Relaxed point defects in Cd4Se3S (Pmn21)

Each is one defect in a periodic cell, named by the atoms that it adds and removes. Nearby atoms may have rearranged, and its site needn't be the most stable one. Unless it was free, the lattice is the bulk crystal's, which may come from another functional.

One interstitial O atom (Cd24OS6Se18, charge +2, atomic moments summing to 1.4 μB), loosely relaxed in HSE06:
49
Lattice="0 7.4396 -6.9993 8.5893 0 -6.9993 -8.5893 -7.4396 -6.9993" pbc="T T T"
Cd -0.038 -1.271 -17.583
Cd 2.123 2.421 -17.537
Se -2.21 -2.453 -16.651
Se -0.065 1.22 -16.675
Cd 4.188 1.902 -14.308
Cd -4.362 1.212 -14.163
Cd -0.078 1.078 -14.061
Cd -0.066 -6.333 -13.99
Cd 1.808 -2.599 -14
Cd -2.199 -2.476 -14.004
Cd 6.51 4.99 -13.97
Se -2.174 -4.979 -13.169
S -0.108 -1.267 -13.135
Se -4.353 -1.22 -13.126
Se -2.199 2.393 -13.148
Se 2.005 2.443 -13.094
O 3.592 -1.543 -12.758
Cd -0.065 -1.207 -10.611
Cd -6.427 -4.961 -10.466
Cd -2.259 -5.007 -10.537
Cd -4.367 -1.143 -10.494
Cd -2.205 2.462 -10.503
Cd 4.259 6.299 -10.519
Cd 2.163 2.481 -10.426
Cd 6.358 2.476 -10.422
Cd 4.134 -1.206 -9.884
S -4.342 -6.181 -9.684
Se -2.206 -2.473 -9.685
S -4.333 1.298 -9.699
Se 1.97 -2.546 -9.557
Se -6.466 -2.446 -9.59
Se -0.038 1.238 -9.645
S 4.243 1.265 -9.631
Se -2.2 4.965 -9.648
Se 2.124 4.99 -9.646
Cd -1.597 -2.807 -7.218
Cd 4.243 1.288 -7.051
Cd 0.011 1.169 -7.019
Cd 2.064 4.975 -6.995
Cd 2.051 -2.461 -6.884
Se -6.492 -5.03 -6.162
Se 4.274 -1.24 -6.192
S -0.037 -1.225 -6.094
Se -2.171 2.433 -6.115
Se 2.093 2.478 -6.118
S -0.018 6.157 -6.133
Se -3.548 -0.777 -6.013
Cd -0.017 -1.222 -3.523
Se -0.04 1.248 -2.637

One interstitial O atom (Cd24OS6Se18, charge +1, atomic moments summing to 0.7 μB), loosely relaxed in HSE06:
49
Lattice="0 7.4396 -6.9993 8.5893 0 -6.9993 -8.5893 -7.4396 -6.9993" pbc="T T T"
Cd 0.001 -1.186 -17.477
Cd 2.255 2.491 -17.494
Se -2.165 -2.477 -16.697
Se -0.003 1.339 -16.74
Cd -2.398 -2.791 -14.141
Cd 2.427 -2.752 -14.141
Cd -4.248 1.172 -14.134
Cd 4.281 1.264 -14.116
Cd -0.003 1.663 -14.146
Cd -0.002 -6.392 -14.007
O 0.002 -0.618 -13.961
Cd 6.519 4.959 -13.948
Se -2.172 -5.152 -13.128
Se -4.266 -1.265 -13.133
Se -2.218 2.513 -13.105
Se 2.197 2.513 -13.094
S -0.044 -1.797 -12.97
Cd -6.408 -5.018 -10.515
Cd -2.255 -4.95 -10.498
Cd -4.269 -1.13 -10.481
Cd 6.401 2.435 -10.515
Cd 4.272 6.297 -10.495
Cd 0.012 -1.214 -10.369
Cd 4.311 -1.132 -10.443
Cd -2.202 2.505 -10.444
Cd 2.226 2.501 -10.441
S -4.307 -6.18 -9.657
Se -6.422 -2.481 -9.703
S -4.284 1.266 -9.652
S 4.297 1.276 -9.65
Se -2.172 -2.462 -9.599
Se 2.181 -2.46 -9.609
Se 0.005 1.279 -9.644
Se -2.142 5.005 -9.608
Se 2.15 4.997 -9.597
Cd 4.234 1.176 -7.112
Cd 2.112 -2.429 -6.956
Cd -0.009 1.148 -6.983
Cd -2.138 -2.403 -6.937
Cd 2.071 4.98 -6.94
Se -2.153 2.436 -6.155
Se 2.134 2.45 -6.155
Se -6.423 -5.118 -6.136
S -0.005 -1.26 -6.146
Se 4.312 -1.256 -6.133
Se -4.345 -1.192 -6.107
S 0 6.143 -6.057
Cd 0.012 -1.25 -3.593
Se -0.007 1.224 -2.639

One interstitial O atom (Cd24OS6Se18), loosely relaxed in HSE06:
49
Lattice="0 7.4396 -6.9993 8.5893 0 -6.9993 -8.5893 -7.4396 -6.9993" pbc="T T T"
Cd 2.283 2.503 -17.529
Cd 0.006 -1.159 -17.258
Se -0.005 1.428 -16.794
Se -2.188 -2.488 -16.618
O 0.039 -0.548 -14.287
Cd 0.002 1.615 -14.168
Cd -4.205 1.133 -14.124
Cd 4.271 1.249 -14.092
Cd -2.219 -2.696 -13.989
Cd 2.248 -2.691 -13.983
Cd 0.011 -6.426 -13.93
Cd 6.541 4.97 -13.906
Se -2.188 -5.163 -13.156
S 0.009 -1.719 -13.18
Se -4.284 -1.306 -13.119
Se -2.198 2.519 -13.106
Se 2.191 2.537 -13.103
Cd 0.008 -1.208 -10.639
Cd -6.422 -5.012 -10.468
Cd -2.287 -4.93 -10.534
Cd -4.294 -1.142 -10.473
Cd 4.313 -1.144 -10.475
Cd 6.399 2.443 -10.471
Cd 4.274 6.268 -10.479
Cd -2.191 2.495 -10.445
Cd 2.196 2.498 -10.449
S -4.306 -6.198 -9.654
Se -2.139 -2.435 -9.65
Se 2.152 -2.435 -9.662
Se -0.002 1.231 -9.657
S 4.276 1.265 -9.658
Se -6.404 -2.5 -9.615
S -4.277 1.265 -9.634
Se -2.151 4.994 -9.578
Se 2.128 4.99 -9.574
Cd 4.218 1.187 -7.117
Cd -2.122 -2.418 -6.992
Cd 2.108 -2.419 -7.006
Cd -0.02 1.132 -6.99
Cd 2.037 4.976 -6.903
Se -6.376 -5.166 -6.156
S -0.005 -1.272 -6.143
Se 4.3 -1.259 -6.129
Se -4.315 -1.222 -6.128
Se -2.153 2.431 -6.13
Se 2.115 2.432 -6.128
S -0.004 6.123 -5.939
Cd -0.006 -1.259 -3.592
Se -0.017 1.199 -2.595

One interstitial O atom (Cd24OS6Se18, charge -2), relaxed in HSE06:
49
Lattice="0 7.4396 -6.9993 8.5893 0 -6.9993 -8.5893 -7.4396 -6.9993" pbc="T T T"
Cd 2.211 2.446 -17.558
Cd 0.058 -1.186 -17.524
Se -0.077 1.333 -16.801
Se -2.132 -2.469 -16.614
O 2.178 -0.075 -14.882
Cd 3.928 1.005 -14.195
Cd 2.137 -2.084 -14.073
Cd 0.407 0.925 -14.138
Cd -4.279 1.344 -14.041
Cd 0.047 -6.21 -13.934
Cd -2.191 -2.413 -13.942
Cd 6.525 4.897 -13.925
Se -1.917 2.286 -13.269
Se -2.187 -4.949 -13.165
Se -4.362 -1.161 -13.083
S -0.144 -1.366 -12.983
Se 2.155 2.64 -12.951
Cd -2.101 2.434 -10.643
Cd -6.422 -5.092 -10.549
Cd -2.286 -4.89 -10.509
Cd -0.064 -1.299 -10.489
Cd 6.361 2.46 -10.52
Cd 4.326 -1.211 -10.384
Cd -4.446 -1.061 -10.364
Cd 2.204 2.485 -10.363
Cd 4.331 6.283 -10.45
Se -6.478 -2.616 -9.767
S -4.216 1.378 -9.767
S -4.317 -6.188 -9.632
Se 2.139 -2.477 -9.575
Se 0.013 1.21 -9.585
S 4.299 1.234 -9.607
Se -2.097 4.901 -9.584
Se -2.271 -2.424 -9.547
Se 2.171 5.019 -9.548
Cd 4.275 1.264 -7.081
Cd -1.979 -2.608 -6.896
Cd 2.145 -2.402 -6.927
Cd -0.164 1.172 -6.943
Cd 2.063 5.018 -6.886
Se -6.427 -4.792 -6.226
Se -2.347 2.391 -6.16
Se 2.07 2.438 -6.198
S 0.04 -1.229 -6.099
Se 4.358 -1.191 -6.11
S -0.035 6.228 -6.118
Se -4.065 -1.358 -5.968
Cd 0 -1.27 -3.555
Se -0.05 1.208 -2.622

One interstitial O atom (Cd24OS6Se18, charge -1, atomic moments summing to 0.8 μB), relaxed in HSE06:
49
Lattice="0 7.4396 -6.9993 8.5893 0 -6.9993 -8.5893 -7.4396 -6.9993" pbc="T T T"
Cd 0.004 -1.174 -17.582
Cd 2.217 2.45 -17.541
Se -0.076 1.331 -16.778
Se -2.145 -2.452 -16.635
O 2.17 -0.029 -14.804
Cd 4.116 1.023 -14.195
Cd 0.21 0.942 -14.134
Cd -4.294 1.334 -14.055
Cd -2.183 -2.454 -13.97
Cd 0.01 -6.232 -13.945
Cd 2.128 -2.172 -13.948
Cd 6.502 4.901 -13.931
Se -2.202 -4.971 -13.159
Se -4.359 -1.182 -13.152
Se -1.987 2.329 -13.221
Se 2.153 2.469 -13.051
S -0.139 -1.353 -13.008
Cd -2.098 2.464 -10.586
Cd -2.288 -4.889 -10.511
Cd -0.038 -1.273 -10.498
Cd -4.34 -1.067 -10.484
Cd 6.36 2.467 -10.498
Cd 4.304 6.308 -10.454
Cd -6.422 -4.953 -10.446
Cd 4.34 -1.188 -10.372
Cd 2.214 2.434 -10.422
S -4.217 1.351 -9.753
Se -6.456 -2.425 -9.659
S -4.331 -6.156 -9.632
Se 2.15 -2.476 -9.6
Se -2.231 -2.42 -9.571
Se 0.02 1.215 -9.576
S 4.299 1.241 -9.586
Se -2.088 4.936 -9.587
Se 2.166 4.971 -9.609
Cd 2.132 -2.497 -6.955
Cd 4.233 1.24 -7.046
Cd 2.049 4.993 -6.953
Cd -1.991 -2.58 -6.921
Cd -0.086 1.15 -6.921
Se -6.45 -4.843 -6.202
S 0.055 -1.273 -6.112
Se 4.314 -1.236 -6.115
Se -2.276 2.386 -6.146
Se 2.084 2.471 -6.11
S -0.035 6.209 -6.145
Se -4.098 -1.343 -5.981
Cd 0.02 -1.242 -3.563
Se -0.032 1.24 -2.623
